Relaxed structures from a DFT study of the reaction CH3* + H* → CH4(g) (recombinative desorption) at two neighbouring rebonded atoms at a step's foot (Ge-CH3 and Ge-H) on otherwise Cl-covered Si(001)-2×1 with rebonded SB steps

They can include metastable forms and reference structures, such as a clean host or a free molecule. Learned potentials proposed many of the starting structures, and made any amorphous part.

A slab (CCl26Ge2H68Si202), relaxed in r2SCAN+rVV10 with the first 128 atoms held:
299
Lattice="15.3748 0 0 0 30.7495 0 0 0 25" pbc="T T F"
H 1.922 0.789 6
H 5.766 0.789 6
H 9.609 0.789 6
H 13.453 0.789 6
H 1.922 3.055 6
H 5.766 3.055 6
H 9.609 3.055 6
H 13.453 3.055 6
H 1.922 4.633 6
H 5.766 4.633 6
H 9.609 4.633 6
H 13.453 4.633 6
H 1.922 6.899 6
H 5.766 6.899 6
H 9.609 6.899 6
H 13.453 6.899 6
H 1.922 8.476 6
H 5.766 8.476 6
H 9.609 8.476 6
H 13.453 8.476 6
H 1.922 10.742 6
H 5.766 10.742 6
H 9.609 10.742 6
H 13.453 10.742 6
H 1.922 12.32 6
H 5.766 12.32 6
H 9.609 12.32 6
H 13.453 12.32 6
H 1.922 14.586 6
H 5.766 14.586 6
H 9.609 14.586 6
H 13.453 14.586 6
H 1.922 16.164 6
H 5.766 16.164 6
H 9.609 16.164 6
H 13.453 16.164 6
H 1.922 18.43 6
H 5.766 18.43 6
H 9.609 18.43 6
H 13.453 18.43 6
H 1.922 20.007 6
H 5.766 20.007 6
H 9.609 20.007 6
H 13.453 20.007 6
H 1.922 22.273 6
H 5.766 22.273 6
H 9.609 22.273 6
H 13.453 22.273 6
H 1.922 23.851 6
H 5.766 23.851 6
H 9.609 23.851 6
H 13.453 23.851 6
H 1.922 26.117 6
H 5.766 26.117 6
H 9.609 26.117 6
H 13.453 26.117 6
H 1.922 27.695 6
H 5.766 27.695 6
H 9.609 27.695 6
H 13.453 27.695 6
H 1.922 29.961 6
H 5.766 29.961 6
H 9.609 29.961 6
H 13.453 29.961 6
Si 1.922 1.922 6.968
Si 5.766 1.922 6.968
Si 9.609 1.922 6.968
Si 13.453 1.922 6.968
Si 1.922 5.766 6.968
Si 5.766 5.766 6.968
Si 9.609 5.766 6.968
Si 13.453 5.766 6.968
Si 1.922 9.609 6.968
Si 5.766 9.609 6.968
Si 9.609 9.609 6.968
Si 13.453 9.609 6.968
Si 1.922 13.453 6.968
Si 5.766 13.453 6.968
Si 9.609 13.453 6.968
Si 13.453 13.453 6.968
Si 1.922 17.297 6.968
Si 5.766 17.297 6.968
Si 9.609 17.297 6.968
Si 13.453 17.297 6.968
Si 1.922 21.14 6.968
Si 5.766 21.14 6.968
Si 9.609 21.14 6.968
Si 13.453 21.14 6.968
Si 1.922 24.984 6.968
Si 5.766 24.984 6.968
Si 9.609 24.984 6.968
Si 13.453 24.984 6.968
Si 1.922 28.828 6.968
Si 5.766 28.828 6.968
Si 9.609 28.828 6.968
Si 13.453 28.828 6.968
Si 0 1.922 8.327
Si 3.844 1.922 8.327
Si 7.687 1.922 8.327
Si 11.531 1.922 8.327
Si 0 5.766 8.327
Si 3.844 5.766 8.327
Si 7.687 5.766 8.327
Si 11.531 5.766 8.327
Si 0 9.609 8.327
Si 3.844 9.609 8.327
Si 7.687 9.609 8.327
Si 11.531 9.609 8.327
Si 0 13.453 8.327
Si 3.844 13.453 8.327
Si 7.687 13.453 8.327
Si 11.531 13.453 8.327
Si 0 17.297 8.327
Si 3.844 17.297 8.327
Si 7.687 17.297 8.327
Si 11.531 17.297 8.327
Si 0 21.14 8.327
Si 3.844 21.14 8.327
Si 7.687 21.14 8.327
Si 11.531 21.14 8.327
Si 0 24.984 8.327
Si 3.844 24.984 8.327
Si 7.687 24.984 8.327
Si 11.531 24.984 8.327
Si 0 28.828 8.327
Si 3.844 28.828 8.327
Si 7.687 28.828 8.327
Si 11.531 28.828 8.327
Si 0 3.843 9.632
Si 3.843 3.843 9.632
Si 7.687 3.843 9.631
Si 11.532 3.843 9.632
Si 3.863 11.529 9.621
Si 7.672 11.528 9.623
Si 11.544 11.528 9.622
Si 15.358 11.529 9.619
Si 3.86 26.909 9.619
Si 7.671 26.909 9.619
Si 11.547 26.909 9.619
Si 15.359 26.909 9.619
Si 3.869 15.381 9.669
Si 7.664 15.381 9.67
Si 11.554 15.381 9.67
Si 15.35 15.381 9.669
Si 3.876 19.218 9.708
Si 7.655 19.219 9.708
Si 11.563 19.219 9.708
Si 15.342 19.218 9.708
Si 3.868 23.056 9.669
Si 7.663 23.056 9.669
Si 11.556 23.056 9.669
Si 15.35 23.056 9.669
Si -0.001 7.718 9.787
Si 3.845 7.718 9.787
Si 7.685 7.72 9.789
Si 11.534 7.719 9.788
Si 3.846 30.718 9.789
Si 7.686 30.718 9.789
Si 11.533 30.718 9.789
Si 15.373 30.718 9.789
Si 1.922 11.514 10.884
Si 9.608 11.509 10.892
Si 1.922 26.921 10.885
Si 9.609 26.921 10.884
Si 1.922 3.842 10.953
Si 5.765 3.841 10.952
Si 9.609 3.84 10.951
Si 13.453 3.842 10.953
Si 5.766 11.582 10.963
Si 13.454 11.585 10.956
Si 1.922 15.389 10.952
Si 9.609 15.384 10.956
Si 1.922 19.218 11.003
Si 9.609 19.218 11.002
Si 1.922 23.047 10.954
Si 9.609 23.048 10.953
Si 5.765 26.85 10.957
Si 13.453 26.85 10.957
Si 5.766 15.426 11.072
Si 13.452 15.427 11.071
Si 5.765 23.008 11.071
Si 13.453 23.008 11.071
Si 1.922 7.766 11.223
Si 5.761 7.787 11.233
Si 9.61 7.77 11.223
Si 13.456 7.784 11.231
Si 5.765 19.218 11.167
Si 13.453 19.219 11.167
Si 1.922 30.669 11.224
Si 5.766 30.651 11.234
Si 9.609 30.669 11.224
Si 13.453 30.652 11.234
Si 1.922 13.417 12.184
Si 9.606 13.414 12.193
Si 1.922 25.019 12.186
Si 9.609 25.019 12.186
Si 5.77 13.473 12.345
Si 13.452 13.473 12.342
Si 1.922 17.275 12.308
Si 9.609 17.275 12.307
Si 1.922 21.16 12.308
Si 9.609 21.161 12.308
Si 5.765 24.962 12.341
Si 13.453 24.962 12.341
Si 1.922 1.99 12.424
Si 5.765 1.984 12.422
Si 9.61 1.99 12.425
Si 13.453 1.984 12.423
Si 1.922 5.695 12.423
Si 5.763 5.702 12.417
Si 9.61 5.697 12.416
Si 13.455 5.702 12.419
Si 1.92 9.843 12.525
Si 9.6 9.842 12.524
Si 5.753 9.87 12.55
Si 13.473 9.871 12.54
Si 5.766 17.274 12.546
Si 13.453 17.275 12.546
Si 5.765 21.162 12.547
Si 13.453 21.162 12.547
Si 1.922 28.591 12.524
Si 5.765 28.563 12.547
Si 9.609 28.591 12.523
Si 13.453 28.563 12.547
Si -0.001 2.629 13.632
Si 3.845 2.628 13.632
Si 7.686 2.63 13.631
Si 11.533 2.631 13.633
Si -0.002 5.055 13.631
Si 3.845 5.054 13.63
Si 7.686 5.055 13.619
Si 11.532 5.058 13.624
Si 0.053 13.131 13.58
Si 3.792 13.131 13.579
Si 7.739 13.142 13.593
Si 11.479 13.148 13.587
Si 0.052 25.305 13.583
Si 3.792 25.305 13.583
Si 7.739 25.307 13.582
Si 11.479 25.307 13.582
Si 0.023 10.628 13.728
Si 3.819 10.626 13.724
Si 0.019 27.808 13.735
Si 3.824 27.808 13.735
Si 7.707 27.809 13.735
Si 11.512 27.809 13.735
Ge 7.699 10.595 13.83
Ge 11.52 10.61 13.782
Si 0.104 17.18 13.8
Si 3.74 17.179 13.8
Si 7.792 17.189 13.8
Si 11.426 17.188 13.8
Si 0.104 21.256 13.801
Si 3.739 21.256 13.801
Si 7.792 21.26 13.8
Si 11.427 21.26 13.8
Si 0.701 15.065 14.902
Si 3.141 15.064 14.902
Si 8.387 15.079 14.901
Si 10.828 15.081 14.905
Si 0.702 23.371 14.904
Si 3.142 23.371 14.904
Si 8.389 23.374 14.904
Si 10.829 23.374 14.904
Si 0.706 19.217 14.977
Si 3.138 19.217 14.977
Si 8.393 19.225 14.977
Si 10.825 19.225 14.977
H 11.519 10.098 15.228
Cl 0 1.914 15.566
Cl 3.844 1.913 15.565
Cl 7.687 1.923 15.568
Cl 11.531 1.921 15.568
Cl -0.001 5.77 15.565
Cl 3.847 5.772 15.564
Cl 7.688 5.776 15.559
Cl 11.528 5.787 15.556
H 7.712 8.867 15.689
Cl 3.839 9.936 15.679
Cl 15.357 9.938 15.678
C 7.741 9.956 15.683
Cl 0.018 28.502 15.68
Cl 3.826 28.501 15.679
Cl 7.705 28.503 15.679
Cl 11.513 28.503 15.679
H 6.878 10.346 16.221
H 8.657 10.301 16.161
Cl 0.042 15.089 16.857
Cl 3.801 15.087 16.857
Cl 7.73 15.1 16.86
Cl 11.484 15.105 16.863
Cl 0.035 19.217 16.927
Cl 3.808 19.218 16.928
Cl 7.721 19.222 16.927
Cl 11.496 19.223 16.927
Cl 0.043 23.346 16.858
Cl 3.801 23.347 16.858
Cl 7.729 23.348 16.857
Cl 11.488 23.348 16.858

A slab (Cl26Ge2H64Si202), relaxed in r2SCAN+rVV10 with the first 128 atoms held:
294
Lattice="15.3748 0 0 0 30.7495 0 0 0 25" pbc="T T F"
H 1.922 0.789 6
H 5.766 0.789 6
H 9.609 0.789 6
H 13.453 0.789 6
H 1.922 3.055 6
H 5.766 3.055 6
H 9.609 3.055 6
H 13.453 3.055 6
H 1.922 4.633 6
H 5.766 4.633 6
H 9.609 4.633 6
H 13.453 4.633 6
H 1.922 6.899 6
H 5.766 6.899 6
H 9.609 6.899 6
H 13.453 6.899 6
H 1.922 8.476 6
H 5.766 8.476 6
H 9.609 8.476 6
H 13.453 8.476 6
H 1.922 10.742 6
H 5.766 10.742 6
H 9.609 10.742 6
H 13.453 10.742 6
H 1.922 12.32 6
H 5.766 12.32 6
H 9.609 12.32 6
H 13.453 12.32 6
H 1.922 14.586 6
H 5.766 14.586 6
H 9.609 14.586 6
H 13.453 14.586 6
H 1.922 16.164 6
H 5.766 16.164 6
H 9.609 16.164 6
H 13.453 16.164 6
H 1.922 18.43 6
H 5.766 18.43 6
H 9.609 18.43 6
H 13.453 18.43 6
H 1.922 20.007 6
H 5.766 20.007 6
H 9.609 20.007 6
H 13.453 20.007 6
H 1.922 22.273 6
H 5.766 22.273 6
H 9.609 22.273 6
H 13.453 22.273 6
H 1.922 23.851 6
H 5.766 23.851 6
H 9.609 23.851 6
H 13.453 23.851 6
H 1.922 26.117 6
H 5.766 26.117 6
H 9.609 26.117 6
H 13.453 26.117 6
H 1.922 27.695 6
H 5.766 27.695 6
H 9.609 27.695 6
H 13.453 27.695 6
H 1.922 29.961 6
H 5.766 29.961 6
H 9.609 29.961 6
H 13.453 29.961 6
Si 1.922 1.922 6.968
Si 5.766 1.922 6.968
Si 9.609 1.922 6.968
Si 13.453 1.922 6.968
Si 1.922 5.766 6.968
Si 5.766 5.766 6.968
Si 9.609 5.766 6.968
Si 13.453 5.766 6.968
Si 1.922 9.609 6.968
Si 5.766 9.609 6.968
Si 9.609 9.609 6.968
Si 13.453 9.609 6.968
Si 1.922 13.453 6.968
Si 5.766 13.453 6.968
Si 9.609 13.453 6.968
Si 13.453 13.453 6.968
Si 1.922 17.297 6.968
Si 5.766 17.297 6.968
Si 9.609 17.297 6.968
Si 13.453 17.297 6.968
Si 1.922 21.14 6.968
Si 5.766 21.14 6.968
Si 9.609 21.14 6.968
Si 13.453 21.14 6.968
Si 1.922 24.984 6.968
Si 5.766 24.984 6.968
Si 9.609 24.984 6.968
Si 13.453 24.984 6.968
Si 1.922 28.828 6.968
Si 5.766 28.828 6.968
Si 9.609 28.828 6.968
Si 13.453 28.828 6.968
Si 0 1.922 8.327
Si 3.844 1.922 8.327
Si 7.687 1.922 8.327
Si 11.531 1.922 8.327
Si 0 5.766 8.327
Si 3.844 5.766 8.327
Si 7.687 5.766 8.327
Si 11.531 5.766 8.327
Si 0 9.609 8.327
Si 3.844 9.609 8.327
Si 7.687 9.609 8.327
Si 11.531 9.609 8.327
Si 0 13.453 8.327
Si 3.844 13.453 8.327
Si 7.687 13.453 8.327
Si 11.531 13.453 8.327
Si 0 17.297 8.327
Si 3.844 17.297 8.327
Si 7.687 17.297 8.327
Si 11.531 17.297 8.327
Si 0 21.14 8.327
Si 3.844 21.14 8.327
Si 7.687 21.14 8.327
Si 11.531 21.14 8.327
Si 0 24.984 8.327
Si 3.844 24.984 8.327
Si 7.687 24.984 8.327
Si 11.531 24.984 8.327
Si 0 28.828 8.327
Si 3.844 28.828 8.327
Si 7.687 28.828 8.327
Si 11.531 28.828 8.327
Si 0 3.843 9.631
Si 3.843 3.843 9.632
Si 7.688 3.843 9.632
Si 11.534 3.843 9.631
Si 3.847 11.527 9.618
Si 7.69 11.528 9.626
Si 11.546 11.523 9.638
Si 15.341 11.53 9.622
Si 3.86 26.909 9.619
Si 7.671 26.909 9.619
Si 11.548 26.909 9.618
Si 15.359 26.909 9.618
Si 3.863 15.383 9.667
Si 7.666 15.381 9.669
Si 11.56 15.383 9.67
Si 15.346 15.381 9.668
Si 3.876 19.219 9.708
Si 7.655 19.219 9.708
Si 11.566 19.22 9.707
Si 15.343 19.219 9.707
Si 3.868 23.056 9.669
Si 7.663 23.056 9.669
Si 11.556 23.056 9.669
Si 15.351 23.056 9.669
Si 3.835 7.714 9.779
Si 7.694 7.718 9.783
Si 11.548 7.715 9.785
Si 15.369 7.718 9.788
Si 3.846 30.718 9.789
Si 7.686 30.718 9.789
Si 11.533 30.718 9.789
Si 15.373 30.718 9.788
Si 9.612 3.838 10.949
Si 1.91 11.514 10.884
Si 9.604 11.515 10.943
Si 5.771 11.602 10.943
Si 1.922 26.921 10.885
Si 9.609 26.923 10.884
Si 1.921 3.843 10.952
Si 5.765 3.838 10.951
Si 13.454 3.845 10.954
Si 13.446 11.574 10.981
Si 1.918 15.39 10.952
Si 9.613 15.395 10.954
Si 1.921 19.219 11.002
Si 9.611 19.224 10.999
Si 1.922 23.048 10.954
Si 9.61 23.051 10.952
Si 5.765 26.851 10.957
Si 13.453 26.851 10.957
Si 5.763 15.444 11.063
Si 13.453 15.42 11.078
Si 5.765 23.01 11.07
Si 13.454 23.01 11.07
Si 1.92 7.766 11.222
Si 5.761 7.758 11.204
Si 9.62 7.758 11.213
Si 13.462 7.806 11.242
Si 5.765 19.223 11.166
Si 13.455 19.22 11.166
Si 1.922 30.67 11.224
Si 5.766 30.652 11.234
Si 9.61 30.67 11.224
Si 13.453 30.653 11.234
Si 1.908 13.418 12.182
Si 9.655 13.442 12.214
Si 1.922 25.019 12.186
Si 9.609 25.022 12.186
Si 5.75 13.492 12.334
Si 1.919 17.276 12.307
Si 9.616 17.286 12.306
Si 1.922 21.161 12.308
Si 9.61 21.167 12.307
Si 5.765 24.964 12.341
Si 13.453 24.964 12.341
Si 1.921 1.99 12.424
Si 5.766 1.984 12.424
Si 9.612 1.99 12.425
Si 13.454 1.986 12.421
Si 1.92 5.696 12.422
Si 5.763 5.694 12.419
Si 9.616 5.692 12.414
Si 13.456 5.711 12.413
Si 13.428 13.471 12.355
Si 1.916 9.842 12.525
Si 5.713 9.836 12.504
Si 5.764 17.282 12.548
Si 13.453 17.277 12.543
Si 5.765 21.167 12.547
Si 13.454 21.165 12.545
Si 1.922 28.591 12.524
Si 5.765 28.564 12.547
Si 9.609 28.593 12.522
Si 13.454 28.565 12.546
Si 9.814 9.781 12.569
Si 13.401 9.877 12.572
Ge 7.776 10.704 13.395
Si -0.001 2.632 13.631
Si 3.845 2.629 13.632
Si 7.688 2.633 13.63
Si 11.535 2.633 13.631
Si 3.842 5.055 13.63
Si 7.691 5.06 13.621
Si 11.54 5.059 13.624
Si 15.37 5.058 13.629
Si 0.039 13.121 13.578
Si 3.782 13.141 13.576
Si 11.486 13.123 13.645
Si 7.742 13.242 13.558
Si 0.052 25.306 13.583
Si 3.792 25.306 13.583
Si 7.739 25.311 13.582
Si 11.48 25.311 13.581
Si 3.815 10.645 13.724
Si 15.372 10.608 13.713
Si 0.019 27.809 13.735
Si 3.824 27.809 13.735
Si 7.707 27.812 13.734
Si 11.512 27.812 13.734
Si 0.102 17.179 13.8
Si 3.737 17.183 13.8
Si 7.796 17.21 13.796
Si 11.431 17.206 13.802
Si 0.104 21.257 13.801
Si 3.739 21.258 13.801
Si 7.792 21.27 13.798
Si 11.428 21.271 13.799
Ge 11.572 10.492 14.169
Si 0.693 15.057 14.898
Si 3.134 15.071 14.904
Si 8.425 15.13 14.927
Si 10.865 15.095 14.895
Si 0.701 23.372 14.904
Si 3.142 23.373 14.904
Si 8.39 23.381 14.904
Si 10.83 23.382 14.903
Si 0.704 19.217 14.977
Si 3.136 19.221 14.978
Si 8.399 19.241 14.978
Si 10.83 19.24 14.976
Cl 0.001 1.916 15.564
Cl 3.844 1.915 15.566
Cl 7.688 1.928 15.567
Cl 11.533 1.92 15.566
Cl 0 5.771 15.563
Cl 3.846 5.773 15.563
Cl 7.69 5.786 15.553
Cl 11.531 5.781 15.557
Cl 0.007 9.928 15.669
Cl 3.888 9.946 15.668
Cl 0.018 28.501 15.68
Cl 3.826 28.501 15.68
Cl 7.706 28.504 15.678
Cl 11.513 28.504 15.678
Cl 0.044 15.088 16.856
Cl 3.8 15.087 16.855
Cl 7.745 15.134 16.871
Cl 11.509 15.144 16.859
Cl 0.034 19.219 16.927
Cl 3.809 19.218 16.927
Cl 7.721 19.232 16.926
Cl 11.501 19.237 16.926
Cl 0.043 23.348 16.858
Cl 3.801 23.348 16.858
Cl 7.73 23.353 16.857
Cl 11.49 23.354 16.857

A slab (Cl26Ge2H66Si202), relaxed in r2SCAN+rVV10 with the first 128 atoms held:
296
Lattice="15.3748 0 0 0 30.7495 0 0 0 25" pbc="T T F"
H 1.922 0.789 6
H 5.766 0.789 6
H 9.609 0.789 6
H 13.453 0.789 6
H 1.922 3.055 6
H 5.766 3.055 6
H 9.609 3.055 6
H 13.453 3.055 6
H 1.922 4.633 6
H 5.766 4.633 6
H 9.609 4.633 6
H 13.453 4.633 6
H 1.922 6.899 6
H 5.766 6.899 6
H 9.609 6.899 6
H 13.453 6.899 6
H 1.922 8.476 6
H 5.766 8.476 6
H 9.609 8.476 6
H 13.453 8.476 6
H 1.922 10.742 6
H 5.766 10.742 6
H 9.609 10.742 6
H 13.453 10.742 6
H 1.922 12.32 6
H 5.766 12.32 6
H 9.609 12.32 6
H 13.453 12.32 6
H 1.922 14.586 6
H 5.766 14.586 6
H 9.609 14.586 6
H 13.453 14.586 6
H 1.922 16.164 6
H 5.766 16.164 6
H 9.609 16.164 6
H 13.453 16.164 6
H 1.922 18.43 6
H 5.766 18.43 6
H 9.609 18.43 6
H 13.453 18.43 6
H 1.922 20.007 6
H 5.766 20.007 6
H 9.609 20.007 6
H 13.453 20.007 6
H 1.922 22.273 6
H 5.766 22.273 6
H 9.609 22.273 6
H 13.453 22.273 6
H 1.922 23.851 6
H 5.766 23.851 6
H 9.609 23.851 6
H 13.453 23.851 6
H 1.922 26.117 6
H 5.766 26.117 6
H 9.609 26.117 6
H 13.453 26.117 6
H 1.922 27.695 6
H 5.766 27.695 6
H 9.609 27.695 6
H 13.453 27.695 6
H 1.922 29.961 6
H 5.766 29.961 6
H 9.609 29.961 6
H 13.453 29.961 6
Si 1.922 1.922 6.968
Si 5.766 1.922 6.968
Si 9.609 1.922 6.968
Si 13.453 1.922 6.968
Si 1.922 5.766 6.968
Si 5.766 5.766 6.968
Si 9.609 5.766 6.968
Si 13.453 5.766 6.968
Si 1.922 9.609 6.968
Si 5.766 9.609 6.968
Si 9.609 9.609 6.968
Si 13.453 9.609 6.968
Si 1.922 13.453 6.968
Si 5.766 13.453 6.968
Si 9.609 13.453 6.968
Si 13.453 13.453 6.968
Si 1.922 17.297 6.968
Si 5.766 17.297 6.968
Si 9.609 17.297 6.968
Si 13.453 17.297 6.968
Si 1.922 21.14 6.968
Si 5.766 21.14 6.968
Si 9.609 21.14 6.968
Si 13.453 21.14 6.968
Si 1.922 24.984 6.968
Si 5.766 24.984 6.968
Si 9.609 24.984 6.968
Si 13.453 24.984 6.968
Si 1.922 28.828 6.968
Si 5.766 28.828 6.968
Si 9.609 28.828 6.968
Si 13.453 28.828 6.968
Si 0 1.922 8.327
Si 3.844 1.922 8.327
Si 7.687 1.922 8.327
Si 11.531 1.922 8.327
Si 0 5.766 8.327
Si 3.844 5.766 8.327
Si 7.687 5.766 8.327
Si 11.531 5.766 8.327
Si 0 9.609 8.327
Si 3.844 9.609 8.327
Si 7.687 9.609 8.327
Si 11.531 9.609 8.327
Si 0 13.453 8.327
Si 3.844 13.453 8.327
Si 7.687 13.453 8.327
Si 11.531 13.453 8.327
Si 0 17.297 8.327
Si 3.844 17.297 8.327
Si 7.687 17.297 8.327
Si 11.531 17.297 8.327
Si 0 21.14 8.327
Si 3.844 21.14 8.327
Si 7.687 21.14 8.327
Si 11.531 21.14 8.327
Si 0 24.984 8.327
Si 3.844 24.984 8.327
Si 7.687 24.984 8.327
Si 11.531 24.984 8.327
Si 0 28.828 8.327
Si 3.844 28.828 8.327
Si 7.687 28.828 8.327
Si 11.531 28.828 8.327
Si 0 3.843 9.632
Si 3.843 3.843 9.632
Si 7.687 3.843 9.632
Si 11.531 3.843 9.632
Si 3.86 11.529 9.619
Si 7.673 11.528 9.622
Si 11.546 11.528 9.622
Si 15.359 11.529 9.619
Si 3.86 26.909 9.619
Si 7.671 26.909 9.619
Si 11.547 26.909 9.619
Si 15.359 26.909 9.619
Si 3.869 15.381 9.669
Si 7.664 15.381 9.67
Si 11.555 15.38 9.67
Si 15.35 15.381 9.669
Si 3.876 19.218 9.708
Si 7.655 19.219 9.708
Si 11.564 19.219 9.708
Si 15.343 19.218 9.708
Si 3.868 23.056 9.669
Si 7.663 23.056 9.669
Si 11.556 23.056 9.669
Si 15.35 23.056 9.669
Si -0.001 7.719 9.787
Si 3.844 7.719 9.787
Si 7.685 7.72 9.789
Si 11.534 7.72 9.789
Si 3.846 30.717 9.789
Si 7.686 30.717 9.789
Si 11.533 30.717 9.789
Si 15.373 30.717 9.789
Si 1.922 11.513 10.886
Si 9.609 11.509 10.891
Si 1.922 26.921 10.885
Si 9.609 26.921 10.885
Si 1.922 3.842 10.953
Si 5.765 3.842 10.953
Si 9.609 3.84 10.951
Si 13.453 3.842 10.953
Si 5.764 11.584 10.958
Si 13.455 11.584 10.958
Si 1.922 15.389 10.952
Si 9.61 15.384 10.956
Si 1.922 19.218 11.003
Si 9.609 19.218 11.002
Si 1.922 23.047 10.954
Si 9.609 23.048 10.953
Si 5.765 26.85 10.957
Si 13.453 26.85 10.957
Si 5.766 15.428 11.071
Si 13.453 15.427 11.071
Si 5.765 23.008 11.071
Si 13.453 23.008 11.071
Si 1.922 7.766 11.225
Si 5.762 7.783 11.233
Si 9.61 7.767 11.225
Si 13.457 7.784 11.233
Si 5.765 19.219 11.167
Si 13.453 19.218 11.167
Si 1.922 30.669 11.224
Si 5.766 30.652 11.234
Si 9.609 30.669 11.225
Si 13.453 30.652 11.234
Si 1.922 13.418 12.184
Si 9.61 13.413 12.192
Si 1.922 25.018 12.186
Si 9.609 25.019 12.186
Si 5.766 13.474 12.343
Si 13.453 13.473 12.343
Si 1.922 17.275 12.308
Si 9.609 17.276 12.307
Si 1.922 21.16 12.308
Si 9.609 21.161 12.308
Si 5.766 24.962 12.341
Si 13.453 24.962 12.341
Si 1.922 1.99 12.424
Si 5.766 1.984 12.423
Si 9.609 1.99 12.425
Si 13.453 1.984 12.423
Si 1.922 5.695 12.424
Si 5.764 5.701 12.419
Si 9.609 5.694 12.418
Si 13.455 5.701 12.42
Si 1.922 9.843 12.528
Si 9.61 9.841 12.523
Si 5.745 9.871 12.542
Si 13.474 9.871 12.542
Si 5.766 17.275 12.546
Si 13.453 17.275 12.546
Si 5.765 21.162 12.547
Si 13.453 21.162 12.547
Si 1.922 28.591 12.524
Si 5.766 28.563 12.547
Si 9.609 28.591 12.524
Si 13.453 28.563 12.547
Si -0.001 2.629 13.632
Si 3.845 2.628 13.632
Si 7.686 2.631 13.632
Si 11.533 2.63 13.632
Si -0.001 5.055 13.631
Si 3.845 5.054 13.631
Si 7.686 5.057 13.625
Si 11.533 5.056 13.625
Si 0.054 13.131 13.581
Si 3.791 13.131 13.581
Si 7.738 13.149 13.589
Si 11.481 13.149 13.589
Si 0.052 25.305 13.583
Si 3.792 25.305 13.583
Si 7.739 25.306 13.582
Si 11.479 25.306 13.582
Si 0.024 10.628 13.73
Si 3.82 10.628 13.73
Si 0.019 27.808 13.735
Si 3.824 27.808 13.735
Si 7.707 27.809 13.735
Si 11.512 27.809 13.735
Ge 7.697 10.611 13.787
Ge 11.523 10.611 13.788
Si 0.104 17.18 13.801
Si 3.74 17.18 13.8
Si 7.792 17.189 13.8
Si 11.427 17.189 13.8
Si 0.104 21.256 13.801
Si 3.739 21.257 13.801
Si 7.792 21.26 13.8
Si 11.427 21.26 13.8
Si 0.702 15.065 14.903
Si 3.142 15.065 14.903
Si 8.389 15.081 14.907
Si 10.83 15.081 14.907
Si 0.702 23.371 14.904
Si 3.142 23.371 14.904
Si 8.389 23.374 14.904
Si 10.83 23.374 14.904
Si 0.706 19.218 14.978
Si 3.138 19.218 14.977
Si 8.393 19.225 14.977
Si 10.825 19.225 14.978
H 7.707 10.099 15.232
H 11.512 10.099 15.233
Cl 0 1.915 15.566
Cl 3.844 1.913 15.565
Cl 7.687 1.921 15.568
Cl 11.532 1.917 15.566
Cl -0.001 5.77 15.565
Cl 3.844 5.769 15.565
Cl 7.687 5.783 15.558
Cl 11.53 5.78 15.558
Cl 3.859 9.94 15.68
Cl 15.361 9.941 15.681
Cl 0.018 28.5 15.68
Cl 3.826 28.5 15.68
Cl 7.705 28.5 15.68
Cl 11.513 28.5 15.68
Cl 0.042 15.089 16.858
Cl 3.801 15.089 16.857
Cl 7.731 15.107 16.863
Cl 11.488 15.106 16.863
Cl 0.035 19.217 16.928
Cl 3.809 19.218 16.927
Cl 7.721 19.222 16.927
Cl 11.497 19.222 16.927
Cl 0.043 23.347 16.858
Cl 3.801 23.347 16.858
Cl 7.731 23.348 16.858
Cl 11.487 23.348 16.858
